Relaxed crystal structures

ScHf2N2S2 (R-3m), relaxed in r2SCAN:
{"group": "R-3m", "cell": {"a": 3.602, "c": 28.824}, "sites": [["Sc", "3a", 0, 0, 0], ["Hf", "6c", 0, 0, 0.2106], ["N", "6c", 0, 0, 0.1365], ["S", "6c", 0, 0, 0.3877]]}

Hf2PN2 (P63/mmc), relaxed in r2SCAN:
{"group": "P6_3/mmc", "cell": {"a": 3.552, "c": 13.252}, "sites": [["Hf", "4f", "1/3", "2/3", 0.1013], ["N", "4f", "1/3", "2/3", 0.5659], ["P", "2b", 0, 0, 0.25]]}

Hf3P2N2 (R-3m), relaxed in r2SCAN:
{"group": "R-3m", "cell": {"a": 3.605, "c": 29.085}, "sites": [["Hf", "3a", 0, 0, 0], ["Hf", "6c", 0, 0, 0.1219], ["N", "6c", 0, 0, 0.1972], ["P", "6c", 0, 0, 0.3873]]}

Hf4P3N2 (P63/mmc), relaxed in r2SCAN:
{"group": "P6_3/mmc", "cell": {"a": 3.625, "c": 25.647}, "sites": [["Hf", "4f", "1/3", "2/3", 0.0505], ["Hf", "4f", "1/3", "2/3", 0.1867], ["N", "4f", "1/3", "2/3", 0.5345], ["P", "4e", 0, 0, 0.1273], ["P", "2d", "1/3", "2/3", 0.75]]}

Li3Hf6N8 (P-3m1), relaxed in r2SCAN:
{"group": "P-3m1", "cell": {"a": 3.211, "c": 21.055}, "sites": [["Li", "1a", 0, 0, 0], ["Li", "2d", "2/3", "1/3", 0.4693], ["Hf", "2d", "2/3", "1/3", 0.1163], ["Hf", "2d", "1/3", "2/3", 0.2472], ["Hf", "2c", 0, 0, 0.3707], ["N", "2d", "1/3", "2/3", 0.0694], ["N", "2c", 0, 0, 0.1842], ["N", "2d", "2/3", "1/3", 0.3086], ["N", "2d", "1/3", "2/3", 0.4284]]}

Li7Hf14N18 (C2/m), relaxed in r2SCAN:
{"group": "C2/m", "cell": {"a": 5.549, "b": 9.611, "c": 15.953, "beta": 96.67}, "sites": [["Li", "2a", 0, 0, 0], ["Li", "4i", 0.1536, 0, 0.4597], ["Li", "8j", 0.1529, 0.3331, 0.459], ["Hf", "4g", 0, 0.3333, 0], ["Hf", "4i", 0.7295, 0, 0.1619], ["Hf", "8j", 0.7152, 0.338, 0.1619], ["Hf", "4i", 0.4408, 0, 0.3281], ["Hf", "8j", 0.4442, 0.3344, 0.328], ["N", "4i", 0.3648, 0, 0.0817], ["N", "8j", 0.3585, 0.331, 0.0818], ["N", "4i", 0.0828, 0, 0.2478], ["N", "8j", 0.0814, 0.3334, 0.2452], ["N", "4i", 0.8012, 0, 0.4048], ["N", "8j", 0.8014, 0.3333, 0.4047]]}

Mg3Hf6N8 (P-3m1), relaxed in r2SCAN:
{"group": "P-3m1", "cell": {"a": 3.184, "c": 23.319}, "sites": [["Mg", "1a", 0, 0, 0], ["Mg", "2d", "2/3", "1/3", 0.4435], ["Hf", "2d", "2/3", "1/3", 0.1091], ["Hf", "2d", "1/3", "2/3", 0.2227], ["Hf", "2c", 0, 0, 0.3349], ["N", "2d", "1/3", "2/3", 0.0573], ["N", "2c", 0, 0, 0.165], ["N", "2d", "2/3", "1/3", 0.2796], ["N", "2d", "1/3", "2/3", 0.3885]]}

Li8Hf16N21 (C2/m), relaxed in r2SCAN:
{"group": "C2/m", "cell": {"a": 5.538, "b": 9.59, "c": 18.511, "beta": 95.74}, "sites": [["Li", "4i", 0.0706, 0, 0.2131], ["Li", "4i", 0.8201, 0, 0.465], ["Li", "8j", 0.8224, 0.3326, 0.4648], ["Hf", "4i", 0.7022, 0, 0.0716], ["Hf", "8j", 0.6848, 0.3391, 0.0716], ["Hf", "8j", 0.0697, 0.3333, 0.2098], ["Hf", "4i", 0.4475, 0, 0.3519], ["Hf", "8j", 0.4525, 0.335, 0.3521], ["N", "2a", 0, 0, 0], ["N", "4g", 0, 0.3333, 0], ["N", "4i", 0.3842, 0, 0.1402], ["N", "8j", 0.3781, 0.3314, 0.1402], ["N", "4i", 0.7556, 0, 0.2826], ["N", "8j", 0.7638, 0.3305, 0.2826], ["N", "4i", 0.1394, 0, 0.4186], ["N", "8j", 0.1389, 0.3333, 0.4176]]}

Li7Hf14N18 (P-3), relaxed in r2SCAN:
{"group": "P-3", "cell": {"a": 8.415, "c": 7.807}, "sites": [["Li", "1a", 0, 0, 0], ["Li", "6g", 0.2492, 0.0456, 0.3096], ["Hf", "2d", "2/3", "1/3", 0.3222], ["Hf", "6g", 0.3635, 0.4558, 0.3488], ["Hf", "6g", 0.1269, 0.411, -0.0049], ["N", "6g", 0.1415, 0.4344, 0.5], ["N", "6g", 0.2571, 0.054, 0.8379], ["N", "6g", 0.382, 0.4807, 0.8402]]}

Li7Hf14N18 (C2/m), relaxed in r2SCAN:
{"group": "C2/m", "cell": {"a": 5.539, "b": 9.594, "c": 16.254, "beta": 96.52}, "sites": [["Li", "2a", 0, 0, 0], ["Li", "4i", 0.1537, 0, 0.4603], ["Li", "8j", 0.1532, 0.3332, 0.4599], ["Hf", "4g", 0, 0.3333, 0], ["Hf", "4i", 0.3752, 0, 0.1565], ["Hf", "8j", 0.3906, 0.3385, 0.1565], ["Hf", "4i", 0.4429, 0, 0.3324], ["Hf", "8j", 0.4447, 0.3339, 0.3324], ["N", "4i", 0.6906, 0, 0.0816], ["N", "8j", 0.6955, 0.3317, 0.0816], ["N", "4i", 0.0827, 0, 0.2481], ["N", "8j", 0.0819, 0.3333, 0.2458], ["N", "4i", 0.802, 0, 0.4062], ["N", "8j", 0.8021, 0.3333, 0.4062]]}

Li7Hf14N18 (P-31m), relaxed in r2SCAN:
{"group": "P-31m", "cell": {"a": 5.512, "c": 16.082}, "sites": [["Li", "1a", 0, 0, 0], ["Li", "6k", 0.3343, 0, 0.4595], ["Hf", "2c", "1/3", "2/3", 0], ["Hf", "6k", 0.6759, 0, 0.1635], ["Hf", "2e", 0, 0, 0.331], ["Hf", "4h", "1/3", "2/3", 0.3285], ["N", "6k", 0.3434, 0, 0.0799], ["N", "6k", 0.3346, 0, 0.2512], ["N", "6k", 0.6675, 0, 0.4058]]}
